Relaxed structures from a DFT study of an O vacancy near the interface of SiO2 on 4H-SiC(11-20)

They can include metastable forms and reference structures, such as a clean host or a free molecule. Learned potentials proposed many of the starting structures, and made any amorphous part.

A periodic cell (C80H4O56Si106, charge +1, net moment 1 μB), relaxed in r2SCAN:
246
Lattice="10.6618 0 0 0 10.0772 0 0.455 0.5969 26.1351" pbc="T T T"
C 8.107 2.13 0.515
Si 2.809 0.166 0.612
C 2.824 2.089 0.583
C 6.424 9.533 0.614
Si 8.125 0.225 0.709
Si 4.577 5.194 0.726
C 4.568 7.085 0.664
C 10.056 7.227 0.728
Si 6.358 7.638 0.669
C 1.092 9.518 0.736
Si 1.019 2.643 0.774
Si 6.331 2.733 0.771
C 0.938 4.539 0.777
C 6.34 4.605 0.82
Si 9.927 5.357 0.789
Si 1.184 7.674 0.872
Si 9.025 2.739 2.14
Si 0.133 0.177 2.218
Si 5.451 0.16 2.164
Si 3.7 2.677 2.189
C 3.688 4.56 2.237
C 7.279 7.117 2.219
Si 9.055 7.78 2.233
C 3.677 9.626 2.185
C 9.02 9.667 2.218
C 5.464 2.046 2.254
C 0.122 2.061 2.26
C 9.032 4.629 2.267
Si 1.915 5.17 2.29
Si 7.255 5.232 2.315
Si 3.723 7.723 2.256
C 1.987 7.041 2.358
Si 2.804 0.175 3.746
C 2.798 2.067 3.737
C 8.137 2.095 3.716
C 6.361 9.624 3.72
Si 8.133 0.203 3.756
Si 1.016 2.687 3.796
Si 6.355 2.69 3.784
C 1.021 4.569 3.815
C 6.353 4.58 3.812
Si 4.582 5.207 3.785
Si 9.915 5.221 3.808
C 4.617 7.107 3.772
C 9.921 7.123 3.778
Si 1.041 7.727 3.819
Si 6.385 7.741 3.766
C 1.032 9.616 3.756
Si 0.137 0.174 5.307
Si 5.468 0.174 5.285
C 0.133 2.065 5.324
C 5.468 2.067 5.312
Si 3.689 2.69 5.294
Si 9.021 2.7 5.293
C 3.692 4.58 5.315
C 9.023 4.587 5.329
Si 1.918 5.209 5.34
Si 7.247 5.215 5.338
C 1.926 7.105 5.342
C 7.258 7.111 5.307
Si 3.703 7.731 5.31
Si 9.029 7.741 5.316
C 3.693 9.62 5.287
C 9.018 9.632 5.294
Si 2.802 0.173 6.836
Si 8.132 0.179 6.84
C 2.799 2.068 6.832
C 8.131 2.072 6.835
C 4.589 7.106 6.84
Si 6.363 7.734 6.843
C 1.024 9.621 6.847
C 6.356 9.622 6.829
Si 1.022 2.692 6.865
Si 6.353 2.692 6.856
C 1.027 4.58 6.871
C 6.357 4.582 6.865
Si 4.583 5.211 6.856
Si 9.915 5.215 6.863
C 9.918 7.112 6.851
Si 1.033 7.733 6.868
C 5.463 2.068 8.393
C 10.792 2.07 8.406
Si 3.685 2.69 8.377
Si 9.017 2.695 8.386
C 3.693 4.579 8.39
C 9.025 4.583 8.393
Si 1.919 5.212 8.406
Si 7.25 5.213 8.397
C 1.922 7.108 8.399
C 7.254 7.108 8.378
Si 3.698 7.73 8.376
Si 9.028 7.735 8.387
C 3.688 9.618 8.376
C 9.018 9.623 8.379
Si 5.464 10.251 8.377
Si 10.794 10.254 8.392
C 2.791 2.062 9.906
C 8.124 2.07 9.926
Si 6.348 2.691 9.939
C 1.032 4.581 9.946
C 6.363 4.58 9.935
Si 4.587 5.208 9.927
Si 9.92 5.213 9.925
C 4.593 7.101 9.9
C 9.925 7.108 9.921
Si 1.034 7.734 9.933
Si 6.368 7.732 9.912
C 1.016 9.626 9.934
C 6.349 9.621 9.918
Si 2.794 10.247 9.918
Si 8.126 10.252 9.919
Si 1.017 2.694 9.954
Si 3.671 2.683 11.438
C 7.282 7.107 11.44
Si 3.705 7.717 11.429
C 5.447 2.07 11.484
C 10.776 2.084 11.519
Si 9.006 2.695 11.465
C 3.698 4.565 11.464
C 9.037 4.583 11.46
Si 1.932 5.213 11.482
Si 7.26 5.21 11.465
C 1.931 7.108 11.464
Si 9.053 7.739 11.46
C 3.68 9.607 11.459
C 9.01 9.625 11.457
Si 5.445 10.255 11.456
Si 10.785 10.262 11.479
C 2.737 2.037 12.921
C 4.65 7.039 12.901
Si 6.385 7.743 12.946
C 8.087 2.05 13
Si 6.333 2.69 13.04
C 6.38 4.573 13.023
Si 4.599 5.162 13.005
Si 9.952 5.233 12.974
C 9.955 7.116 13.007
Si 1.073 7.747 13.014
C 1 9.623 13.02
C 6.308 9.633 12.991
Si 2.766 10.235 12.994
Si 8.087 10.23 12.99
Si 1.02 2.727 13.073
C 1.083 4.624 13.058
Si 3.568 2.595 14.444
Si 8.973 2.732 14.45
Si 3.855 7.681 14.396
C 9.039 4.612 14.486
Si 7.29 5.301 14.495
C 2.073 7.208 14.541
C 7.266 7.161 14.491
Si 9.025 7.705 14.529
C 3.723 9.523 14.486
C 8.989 9.56 14.475
Si 10.698 10.219 14.525
C 5.357 2.042 14.57
C 10.718 2.037 14.606
C 3.725 4.501 14.594
Si 1.99 5.327 14.606
Si 5.45 10.225 14.58
H 8.493 9.938 15.377
H 2.872 2.086 15.642
O 4.756 7.259 15.737
O 0.961 5.057 15.841
O 3.063 9.481 15.818
O 6.2 9.464 15.841
O 5.477 2.699 15.885
O 6.439 5.018 15.866
Si 10.014 5.315 15.921
O 9.698 6.927 15.864
Si 6.292 7.816 15.939
O 0.559 9.464 15.883
O 8.435 2.347 15.973
O 0.325 2.426 16.025
Si 4.994 4.29 15.977
Si 1.787 8.41 15.96
Si 9.662 2.811 16.955
O 9.596 4.432 17.235
O 4.372 4.616 17.43
O 6.943 7.479 17.404
O 1.679 7.614 17.364
O 9.616 2.077 18.368
Si 7.172 8.152 18.848
Si 4.597 4.242 18.964
Si 1.765 7.77 18.954
O 8.633 8.837 18.976
O 5.89 9.109 19.105
O 3.352 8.002 19.239
O 4.005 2.795 19.285
O 6.17 4.248 19.335
O 0.659 8.869 19.416
O 3.698 10.41 19.635
Si 4.444 9.029 19.804
Si 9.326 2.098 19.947
O 3.859 5.301 19.928
O 1.473 6.441 19.852
Si 9.85 9.182 20.016
O 7.106 7.08 20.092
Si 3.295 1.736 20.243
O 1.705 1.974 20.246
O 7.781 2.414 20.287
O 9.717 0.636 20.477
Si 6.853 3.655 20.672
O 10.184 3.206 20.752
Si 2.542 5.652 20.778
Si 1.009 2.963 21.321
O 1.813 4.369 21.397
O 7.673 4.88 21.372
O 9.654 8.347 21.386
O 4.718 8.631 21.377
Si 7.235 6.395 21.514
O 3.711 1.766 21.801
O 5.746 3.296 21.765
O 3.14 6.55 22.03
Si 4.408 7.45 22.401
Si 4.972 2.219 22.683
O 7.958 7.081 22.75
O 1.028 2.297 22.8
Si 8.949 8.4 22.835
O 5.896 0.949 22.98
O 7.985 9.641 23.11
Si 7.185 0.709 23.933
O 8.063 2.07 23.92
O 4.505 7.891 23.919
O 4.514 2.913 24.044
O 10.045 3.783 24.033
O 10.093 8.271 23.965
Si 0.86 3.142 24.173
O 2.221 4.041 24.339
O 7.598 4.596 24.424
Si 8.649 3.332 24.754
Si 3.629 3.684 25.14
Si 3.993 8.36 25.412
Si 10.296 8.984 25.41
O 6.476 10.484 25.378
O 4.325 5.113 25.524
Si 7.774 5.804 25.526
O 7.459 7.429 25.463
O 0.969 9.952 25.505
O 3.888 9.994 25.465
O 9.148 10.127 25.511
O 0.759 2.459 25.638
H 6.019 2.904 25.734
O 9.385 5.649 25.682
O 2.498 7.749 25.677
H 1.918 5.534 26.042

A periodic cell (C80H4O56Si106), relaxed in r2SCAN:
246
Lattice="10.6618 0 0 0 10.0772 0 0.455 0.5969 26.1351" pbc="T T T"
C 8.115 2.122 0.526
Si 2.824 0.147 0.6
C 2.834 2.076 0.586
C 6.434 9.529 0.618
Si 8.135 0.218 0.713
Si 4.589 5.19 0.724
C 4.575 7.078 0.661
C 10.072 7.219 0.734
Si 6.362 7.632 0.672
C 1.104 9.507 0.733
Si 1.031 2.631 0.77
Si 6.342 2.73 0.772
C 0.947 4.528 0.783
C 6.352 4.601 0.824
Si 9.938 5.352 0.791
Si 1.206 7.662 0.855
Si 9.034 2.731 2.14
Si 0.144 0.167 2.213
Si 5.461 0.152 2.162
Si 3.708 2.667 2.185
C 3.698 4.551 2.24
C 7.29 7.112 2.227
Si 3.735 7.712 2.245
Si 9.068 7.772 2.231
C 3.687 9.616 2.186
C 9.031 9.659 2.227
C 5.474 2.04 2.258
C 0.132 2.052 2.262
C 9.042 4.621 2.273
Si 1.926 5.162 2.289
Si 7.264 5.227 2.315
C 1.998 7.033 2.357
Si 2.815 0.166 3.743
C 2.807 2.058 3.741
C 8.146 2.088 3.722
C 6.37 9.617 3.725
Si 8.143 0.194 3.758
Si 1.026 2.678 3.795
Si 6.364 2.682 3.785
C 1.031 4.561 3.819
C 6.363 4.573 3.817
Si 4.591 5.199 3.784
Si 9.925 5.213 3.81
C 4.625 7.1 3.774
C 9.931 7.115 3.784
Si 1.052 7.718 3.815
Si 6.394 7.733 3.768
C 1.042 9.607 3.758
Si 0.147 0.166 5.307
Si 5.477 0.166 5.287
C 0.141 2.057 5.327
C 5.476 2.059 5.317
Si 3.697 2.682 5.295
Si 9.03 2.692 5.295
C 3.7 4.572 5.319
C 9.032 4.579 5.334
Si 1.926 5.201 5.341
Si 7.255 5.207 5.34
C 1.935 7.098 5.345
C 7.266 7.104 5.314
Si 3.713 7.723 5.309
Si 9.038 7.733 5.318
C 3.701 9.612 5.291
C 9.027 9.624 5.301
Si 2.811 0.165 6.838
Si 8.14 0.171 6.844
C 2.808 2.06 6.837
C 8.139 2.065 6.841
C 4.596 7.099 6.846
Si 6.372 7.726 6.848
C 6.363 9.614 6.835
Si 1.03 2.684 6.867
Si 6.361 2.685 6.859
C 1.035 4.573 6.875
C 6.365 4.574 6.871
Si 4.591 5.203 6.858
Si 9.922 5.208 6.866
C 9.926 7.104 6.857
Si 1.041 7.725 6.87
C 1.033 9.614 6.852
C 5.47 2.061 8.398
C 10.8 2.063 8.412
Si 3.692 2.682 8.381
Si 9.024 2.687 8.391
C 3.701 4.571 8.395
C 9.033 4.576 8.398
Si 1.926 5.204 8.411
Si 7.257 5.206 8.402
C 1.929 7.101 8.405
C 7.261 7.101 8.386
Si 3.706 7.722 8.382
Si 9.036 7.727 8.393
C 3.695 9.61 8.382
C 9.025 9.616 8.386
Si 5.472 10.243 8.382
Si 10.802 10.246 8.396
C 2.798 2.054 9.911
C 8.13 2.062 9.931
Si 6.354 2.684 9.944
C 6.37 4.572 9.941
Si 4.593 5.2 9.933
Si 9.926 5.206 9.931
C 4.6 7.094 9.909
C 9.931 7.101 9.928
Si 1.041 7.726 9.941
Si 6.375 7.724 9.922
C 1.022 9.618 9.941
C 6.355 9.614 9.924
Si 2.801 10.239 9.925
Si 8.133 10.244 9.926
Si 1.024 2.686 9.961
C 1.039 4.574 9.952
Si 3.676 2.675 11.445
Si 3.712 7.709 11.44
C 5.453 2.062 11.488
C 10.782 2.077 11.527
Si 9.012 2.688 11.473
C 3.704 4.558 11.469
C 9.043 4.576 11.465
Si 1.938 5.205 11.489
Si 7.266 5.203 11.473
C 1.936 7.101 11.474
C 7.287 7.1 11.452
Si 9.058 7.732 11.469
C 3.686 9.599 11.467
C 9.015 9.618 11.464
Si 5.451 10.247 11.464
Si 10.791 10.254 11.488
C 2.74 2.029 12.926
C 4.654 7.032 12.914
C 8.094 2.044 13.006
Si 6.339 2.683 13.045
C 6.386 4.566 13.029
Si 4.605 5.154 13.013
Si 9.957 5.227 12.982
C 9.96 7.11 13.014
Si 1.079 7.739 13.03
Si 6.39 7.734 12.965
C 1.004 9.616 13.028
C 6.312 9.624 12.998
Si 2.77 10.226 13.005
Si 8.092 10.223 12.999
Si 1.024 2.72 13.086
C 1.088 4.617 13.063
Si 3.575 2.586 14.448
Si 3.86 7.673 14.415
Si 8.976 2.728 14.46
C 9.044 4.607 14.489
Si 7.294 5.297 14.507
C 7.268 7.157 14.514
Si 9.027 7.699 14.54
C 3.723 9.514 14.499
C 8.994 9.554 14.483
Si 10.704 10.211 14.538
C 5.363 2.03 14.568
C 10.72 2.031 14.623
C 3.732 4.49 14.595
Si 1.998 5.318 14.615
C 2.078 7.198 14.556
Si 5.452 10.214 14.59
H 8.498 9.93 15.385
H 2.877 2.075 15.644
O 4.764 7.253 15.749
O 0.966 5.039 15.842
O 3.065 9.465 15.83
O 6.205 9.461 15.845
O 5.482 2.683 15.881
O 6.443 5.001 15.871
Si 10.021 5.31 15.928
O 9.712 6.921 15.863
O 0.566 9.453 15.889
O 8.428 2.347 15.977
O 0.312 2.416 16.045
Si 4.998 4.273 15.986
Si 6.299 7.814 15.985
Si 1.788 8.392 15.995
Si 9.645 2.811 16.977
O 9.59 4.435 17.234
O 4.352 4.584 17.418
O 6.936 7.489 17.445
O 1.653 7.6 17.392
O 9.572 2.106 18.396
Si 7.137 8.155 18.923
Si 4.58 4.238 18.967
Si 1.758 7.792 18.995
O 8.605 8.857 19.006
O 5.861 9.146 19.099
O 3.349 8.029 19.207
O 3.974 2.802 19.303
O 6.153 4.235 19.314
O 0.634 8.898 19.404
O 3.665 10.419 19.603
Si 4.426 9.044 19.839
O 3.836 5.326 19.872
O 1.488 6.495 19.942
Si 9.306 2.145 19.988
Si 9.829 9.207 20.034
Si 3.272 1.725 20.248
O 1.685 1.989 20.245
O 7.047 7.13 20.165
O 7.789 2.514 20.361
O 9.688 0.67 20.487
Si 6.806 3.735 20.712
O 10.199 3.252 20.758
Si 2.594 5.692 20.83
Si 1.024 3 21.319
O 1.853 4.384 21.411
O 9.685 8.383 21.41
O 4.652 8.666 21.397
O 7.449 4.995 21.468
O 5.66 3.254 21.723
Si 6.888 6.506 21.668
O 3.668 1.706 21.815
O 3.283 6.51 22.054
Si 4.669 7.341 22.355
Si 4.94 2.182 22.67
O 1.029 2.316 22.797
O 7.933 7.1 22.769
Si 8.932 8.368 22.832
O 5.895 0.94 22.986
O 8.017 9.655 23.126
Si 7.187 0.702 23.926
O 8.063 2.066 23.934
O 4.574 7.858 23.906
O 4.501 2.877 24.046
O 10.082 8.247 23.977
O 10.05 3.783 24.055
Si 0.865 3.141 24.174
O 2.222 4.04 24.36
O 7.599 4.585 24.444
Si 8.651 3.326 24.756
Si 3.637 3.671 25.134
Si 4.022 8.333 25.351
Si 10.304 8.968 25.4
O 6.489 10.486 25.387
O 4.342 5.091 25.533
Si 7.785 5.805 25.522
O 7.479 7.428 25.484
O 0.984 9.932 25.504
O 3.901 9.975 25.462
O 9.171 10.123 25.529
O 0.768 2.446 25.639
H 6.027 2.897 25.738
O 9.393 5.643 25.691
O 2.522 7.734 25.673
H 1.926 5.526 26.047

A periodic cell (C80H4O56Si106, charge +1, net moment 1 μB), relaxed in r2SCAN:
246
Lattice="10.6618 0 0 0 10.0772 0 0.455 0.5969 26.1351" pbc="T T T"
C 8.108 2.123 0.518
Si 2.818 0.15 0.589
C 2.828 2.078 0.577
C 6.426 9.53 0.608
Si 8.129 0.221 0.703
Si 4.581 5.192 0.713
C 4.567 7.08 0.654
C 10.065 7.221 0.728
Si 6.354 7.633 0.662
C 1.097 9.509 0.725
Si 1.025 2.633 0.76
Si 6.335 2.732 0.761
C 0.94 4.53 0.775
C 6.344 4.602 0.816
Si 9.93 5.354 0.78
Si 1.198 7.663 0.848
Si 9.027 2.732 2.128
Si 0.137 0.169 2.205
Si 5.454 0.155 2.152
Si 3.702 2.669 2.174
C 3.691 4.553 2.233
C 7.282 7.113 2.22
Si 3.728 7.715 2.235
Si 9.06 7.774 2.222
C 3.68 9.618 2.179
C 9.024 9.661 2.22
C 5.467 2.042 2.251
C 0.126 2.054 2.255
C 9.034 4.623 2.266
Si 1.919 5.165 2.278
Si 7.257 5.229 2.303
C 1.991 7.035 2.351
Si 2.808 0.168 3.733
Si 8.136 0.196 3.749
C 2.8 2.06 3.734
C 8.14 2.089 3.716
C 6.364 9.618 3.719
Si 1.019 2.68 3.784
Si 6.357 2.684 3.774
C 1.024 4.562 3.813
C 6.355 4.574 3.81
Si 4.583 5.201 3.772
Si 9.918 5.215 3.799
C 4.618 7.101 3.768
C 9.924 7.116 3.777
Si 1.045 7.72 3.806
Si 6.387 7.735 3.758
C 1.036 9.609 3.752
Si 0.141 0.168 5.297
Si 5.471 0.168 5.276
C 0.135 2.059 5.321
C 5.469 2.06 5.311
Si 3.691 2.684 5.283
Si 9.023 2.694 5.283
C 3.693 4.574 5.313
C 9.025 4.581 5.329
Si 1.92 5.204 5.33
Si 7.249 5.21 5.328
C 1.929 7.099 5.339
C 7.26 7.106 5.307
Si 3.707 7.724 5.299
Si 9.032 7.735 5.308
C 3.695 9.613 5.285
C 9.021 9.625 5.295
Si 2.805 0.167 6.828
Si 8.134 0.172 6.834
C 2.801 2.061 6.83
C 8.132 2.066 6.835
Si 6.356 2.687 6.846
Si 4.584 5.206 6.846
C 4.591 7.101 6.84
Si 6.365 7.728 6.837
C 1.027 9.616 6.846
C 6.358 9.615 6.829
Si 1.024 2.686 6.855
C 1.029 4.574 6.87
C 6.359 4.575 6.864
Si 9.917 5.21 6.855
C 9.92 7.106 6.851
Si 1.036 7.727 6.86
C 5.463 2.061 8.391
C 10.793 2.064 8.406
Si 3.685 2.685 8.367
Si 9.019 2.69 8.378
C 3.695 4.573 8.389
C 9.026 4.577 8.393
Si 1.92 5.207 8.399
Si 7.252 5.209 8.389
C 1.924 7.103 8.4
C 7.256 7.103 8.381
Si 3.7 7.723 8.372
Si 9.031 7.729 8.383
C 3.69 9.612 8.376
C 9.02 9.617 8.38
Si 5.466 10.243 8.371
Si 10.797 10.248 8.386
C 2.789 2.056 9.903
C 8.124 2.063 9.927
Si 1.015 2.69 9.947
Si 6.351 2.688 9.925
C 1.034 4.576 9.946
C 6.364 4.573 9.935
Si 4.588 5.204 9.919
Si 9.922 5.209 9.92
C 4.595 7.096 9.904
C 9.927 7.103 9.923
Si 1.037 7.729 9.932
Si 6.371 7.724 9.912
C 1.018 9.621 9.935
C 6.352 9.614 9.92
Si 2.795 10.24 9.914
Si 8.13 10.244 9.916
Si 3.666 2.681 11.424
C 7.285 7.099 11.447
Si 3.707 7.711 11.431
C 5.443 2.059 11.479
C 10.775 2.078 11.525
Si 9.005 2.692 11.46
C 3.7 4.561 11.462
C 9.039 4.576 11.461
Si 1.932 5.211 11.478
Si 7.265 5.205 11.458
C 1.933 7.104 11.469
Si 9.057 7.732 11.461
C 3.682 9.601 11.463
C 9.012 9.62 11.459
Si 5.448 10.242 11.454
Si 10.788 10.255 11.48
C 2.739 2.032 12.917
C 4.652 7.038 12.912
C 8.079 2.039 13.011
Si 6.334 2.69 13.002
C 6.379 4.562 13.024
Si 4.602 5.16 12.998
Si 9.955 5.231 12.976
C 9.958 7.113 13.011
Si 1.078 7.744 13.022
Si 6.393 7.727 12.96
C 1.003 9.621 13.023
C 6.314 9.62 12.991
Si 2.768 10.23 12.994
Si 8.096 10.219 12.995
Si 1.012 2.729 13.077
C 1.087 4.623 13.057
Si 3.545 2.61 14.432
Si 3.87 7.668 14.42
Si 8.973 2.732 14.461
C 9.045 4.609 14.485
Si 7.3 5.292 14.501
C 7.266 7.149 14.514
Si 9.029 7.698 14.539
C 3.716 9.531 14.508
C 8.993 9.554 14.481
Si 10.704 10.215 14.533
C 5.358 2.016 14.603
C 10.718 2.034 14.616
C 3.732 4.495 14.588
Si 1.992 5.328 14.607
C 2.083 7.213 14.553
Si 5.484 10.19 14.588
H 8.502 9.932 15.386
H 2.883 2.084 15.643
O 5.511 2.674 15.844
O 0.968 5.05 15.836
O 4.766 7.247 15.752
O 6.213 9.446 15.85
O 3.069 9.481 15.818
O 6.446 4.973 15.863
Si 10.021 5.312 15.93
O 9.715 6.923 15.859
O 0.571 9.467 15.885
O 8.429 2.347 15.975
O 0.311 2.424 16.03
Si 4.985 4.292 15.982
Si 6.308 7.798 15.997
Si 1.785 8.401 16.003
Si 9.647 2.809 16.981
O 9.591 4.435 17.23
O 4.338 4.548 17.41
O 6.942 7.465 17.448
O 1.656 7.604 17.388
O 9.58 2.098 18.39
Si 7.137 8.142 18.931
Si 4.568 4.227 18.975
Si 1.753 7.792 19.001
O 8.601 8.847 18.997
O 5.855 9.127 19.082
O 3.342 8.027 19.202
O 3.96 2.794 19.302
O 6.143 4.233 19.302
O 0.626 8.898 19.394
O 3.672 10.416 19.593
Si 4.425 9.037 19.836
O 3.82 5.33 19.85
O 1.478 6.493 19.938
Si 9.302 2.139 19.986
Si 9.822 9.2 20.033
O 1.676 1.974 20.241
O 7.045 7.119 20.169
Si 3.263 1.712 20.25
O 7.781 2.512 20.337
O 9.676 0.663 20.482
Si 6.798 3.728 20.702
O 10.194 3.246 20.751
Si 2.585 5.687 20.825
Si 1.018 2.991 21.314
O 1.85 4.373 21.398
O 9.677 8.374 21.404
O 4.654 8.657 21.39
O 7.439 4.982 21.465
O 5.643 3.24 21.698
Si 6.884 6.494 21.674
O 3.656 1.692 21.816
O 3.282 6.502 22.045
Si 4.666 7.333 22.352
Si 4.932 2.175 22.663
O 1.022 2.311 22.792
O 7.933 7.087 22.77
Si 8.927 8.36 22.829
O 5.89 0.936 22.978
O 8.009 9.646 23.121
Si 7.182 0.697 23.917
O 8.058 2.063 23.925
O 4.567 7.856 23.9
O 4.5 2.88 24.036
O 10.043 3.784 24.045
O 10.079 8.245 23.971
Si 0.857 3.14 24.166
O 2.215 4.04 24.352
O 7.59 4.583 24.436
Si 8.644 3.325 24.743
Si 3.631 3.673 25.122
Si 4.013 8.335 25.342
Si 10.297 8.969 25.392
O 6.482 10.487 25.381
O 4.333 5.093 25.525
Si 7.778 5.806 25.51
O 7.471 7.429 25.477
O 0.978 9.935 25.5
O 3.894 9.976 25.454
O 9.166 10.124 25.522
O 0.76 2.447 25.633
H 6.018 2.894 25.732
O 9.386 5.645 25.683
O 2.514 7.735 25.667
H 1.919 5.527 26.039

A periodic cell (C80H4O56Si106, charge +1, net moment 1 μB), relaxed in r2SCAN:
246
Lattice="10.6618 0 0 0 10.0772 0 0.455 0.5969 26.1351" pbc="T T T"
C 8.13 2.122 0.52
Si 2.806 0.171 0.61
C 2.844 2.1 0.577
C 6.413 9.544 0.601
Si 8.125 0.218 0.699
C 4.573 7.098 0.669
C 10.048 7.221 0.711
Si 6.358 7.643 0.657
C 1.081 9.519 0.725
Si 1.037 2.647 0.78
Si 6.349 2.732 0.775
C 0.945 4.54 0.782
C 6.345 4.606 0.815
Si 4.583 5.218 0.752
Si 9.932 5.349 0.786
Si 1.173 7.676 0.884
Si 9.037 2.733 2.144
Si 0.131 0.177 2.213
Si 5.451 0.162 2.164
Si 3.714 2.68 2.191
C 7.278 7.118 2.21
Si 9.053 7.776 2.225
C 3.675 9.631 2.187
C 9.018 9.662 2.211
C 5.478 2.048 2.259
C 0.135 2.06 2.263
C 3.698 4.564 2.255
C 9.037 4.625 2.265
Si 1.923 5.172 2.295
Si 7.26 5.232 2.311
Si 3.727 7.729 2.258
C 1.988 7.045 2.363
Si 2.807 0.174 3.748
C 2.807 2.065 3.739
C 8.147 2.09 3.718
C 6.364 9.62 3.718
Si 8.136 0.198 3.754
Si 1.026 2.684 3.8
Si 6.365 2.687 3.788
C 1.028 4.566 3.818
C 6.361 4.578 3.812
Si 4.589 5.205 3.795
Si 9.922 5.216 3.807
C 4.62 7.106 3.774
C 9.925 7.118 3.77
Si 1.045 7.724 3.823
Si 6.388 7.738 3.764
C 1.034 9.613 3.753
Si 0.143 0.168 5.307
Si 5.474 0.168 5.286
C 0.142 2.058 5.326
C 5.477 2.06 5.316
Si 3.698 2.684 5.297
Si 9.031 2.692 5.296
C 3.699 4.573 5.322
C 9.031 4.58 5.329
Si 1.925 5.203 5.344
Si 7.256 5.208 5.338
C 1.932 7.099 5.344
C 7.264 7.104 5.302
Si 3.709 7.726 5.311
Si 9.035 7.734 5.313
C 3.698 9.614 5.288
C 9.024 9.624 5.292
Si 2.81 0.164 6.838
Si 8.14 0.168 6.841
C 2.809 2.057 6.835
C 8.14 2.062 6.838
C 4.597 7.096 6.839
C 9.925 7.101 6.848
Si 6.371 7.723 6.841
C 1.032 9.611 6.847
C 6.363 9.611 6.828
Si 1.031 2.681 6.868
Si 6.363 2.682 6.859
C 1.036 4.569 6.874
C 6.366 4.571 6.864
Si 4.592 5.201 6.859
Si 9.924 5.205 6.864
Si 1.04 7.723 6.87
C 5.474 2.054 8.397
C 10.803 2.056 8.41
Si 3.695 2.676 8.38
Si 9.028 2.68 8.39
C 3.703 4.564 8.393
C 9.035 4.569 8.394
Si 1.929 5.198 8.409
Si 7.26 5.199 8.396
C 1.931 7.094 8.4
C 7.263 7.094 8.373
Si 3.707 7.716 8.375
Si 9.037 7.72 8.387
C 3.697 9.604 8.376
C 9.027 9.609 8.38
Si 5.474 10.237 8.378
Si 10.804 10.24 8.394
C 2.803 2.045 9.91
C 8.136 2.051 9.931
Si 6.36 2.673 9.944
C 1.044 4.563 9.95
C 6.374 4.561 9.932
Si 4.598 5.19 9.928
Si 9.931 5.194 9.928
C 4.604 7.084 9.895
C 9.935 7.09 9.922
Si 1.044 7.716 9.936
Si 6.378 7.715 9.907
C 1.026 9.608 9.936
C 6.36 9.604 9.919
Si 2.805 10.23 9.919
Si 8.138 10.233 9.922
Si 1.029 2.676 9.958
Si 3.684 2.662 11.443
C 7.294 7.085 11.43
Si 3.715 7.697 11.421
C 5.461 2.048 11.492
C 10.79 2.062 11.524
Si 9.019 2.671 11.473
C 3.711 4.543 11.465
C 9.051 4.56 11.463
Si 1.946 5.191 11.485
Si 7.272 5.188 11.458
C 1.941 7.086 11.467
Si 9.064 7.715 11.462
C 3.692 9.586 11.457
C 9.022 9.602 11.461
Si 5.457 10.235 11.459
Si 10.797 10.24 11.483
C 2.756 2.016 12.928
C 4.661 7.016 12.887
Si 6.397 7.718 12.933
C 8.102 2.021 13.011
C 6.394 4.545 13.01
Si 4.613 5.139 13.005
Si 9.972 5.202 12.979
C 9.967 7.085 13.012
Si 1.082 7.721 13.019
C 1.014 9.596 13.022
C 6.321 9.61 12.994
Si 2.781 10.215 12.993
Si 8.102 10.2 12.996
Si 1.038 2.7 13.078
Si 6.347 2.664 13.053
C 1.101 4.599 13.064
Si 3.855 7.657 14.373
Si 3.582 2.575 14.458
Si 8.993 2.691 14.463
C 9.061 4.569 14.49
Si 7.319 5.263 14.469
C 7.282 7.12 14.465
Si 9.038 7.666 14.538
C 3.739 9.5 14.481
C 9.004 9.523 14.483
Si 10.714 10.182 14.528
C 5.371 2.02 14.6
C 10.74 1.999 14.608
C 3.742 4.481 14.602
Si 2.004 5.302 14.616
C 2.079 7.184 14.551
Si 5.467 10.194 14.591
H 8.508 9.902 15.384
H 2.872 2.068 15.647
O 4.749 7.206 15.697
O 6.488 4.961 15.834
O 6.21 9.398 15.838
O 3.084 9.466 15.811
O 5.46 2.682 15.923
O 0.975 5.024 15.851
Si 10.024 5.257 15.938
O 9.696 6.871 15.88
Si 6.284 7.745 15.895
O 0.575 9.431 15.891
O 8.47 2.287 15.991
O 0.362 2.372 16.028
Si 5.02 4.293 15.987
Si 1.818 8.394 15.975
Si 9.707 2.723 16.974
O 9.63 4.347 17.255
O 6.898 7.319 17.346
O 4.489 4.777 17.43
O 1.75 7.643 17.409
O 9.697 1.924 18.369
Si 6.794 8.01 18.785
O 5.332 8.647 18.861
Si 4.602 4.382 18.975
Si 1.496 7.846 18.979
O 8.09 8.981 18.971
O 3.916 2.934 19.079
O 10.729 8.586 19.212
O 6.145 4.348 19.464
O 2.708 8.737 19.546
O 1.422 6.473 19.83
Si 9.335 1.97 19.94
O 3.81 5.432 19.914
Si 4.227 9.079 19.945
Si 9.392 9.073 19.905
O 4.356 0.584 20.018
O 6.911 7.045 20.099
O 7.847 2.525 20.186
Si 3.55 1.925 20.262
O 1.945 1.768 20.373
O 9.486 10.534 20.537
Si 7.123 3.881 20.655
O 10.309 2.928 20.765
Si 2.465 5.665 20.785
O 8.239 5.064 20.969
Si 7.938 6.607 21.229
O 9.098 7.999 21.244
Si 1.145 2.811 21.325
O 1.772 4.297 21.254
O 4.564 8.393 21.37
O 3.998 2.524 21.685
O 6.303 3.648 22.018
O 2.863 6.511 22.11
Si 3.509 7.949 22.542
Si 5.242 2.619 22.688
O 1.149 2.237 22.842
O 7.78 6.928 22.817
O 5.909 1.172 22.932
Si 8.677 8.291 22.992
O 7.801 9.591 23.115
Si 7.119 0.765 23.926
O 8.143 2.016 23.941
O 4.387 7.868 23.919
O 10.003 8.288 23.895
O 10.087 3.748 24.01
O 4.678 3.133 24.083
Si 0.909 3.122 24.175
O 2.253 4.04 24.334
O 7.634 4.547 24.441
Si 8.7 3.305 24.764
Si 3.657 3.744 25.153
Si 3.973 8.35 25.412
Si 10.288 8.974 25.386
O 6.441 10.514 25.371
Si 7.78 5.783 25.514
O 7.484 7.425 25.451
O 0.955 9.949 25.484
O 3.877 9.991 25.478
O 9.128 10.095 25.502
O 0.782 2.46 25.646
O 4.274 5.185 25.58
O 9.398 5.641 25.669
O 2.477 7.743 25.706
H 6.04 2.885 25.751
H 1.926 5.54 26.05
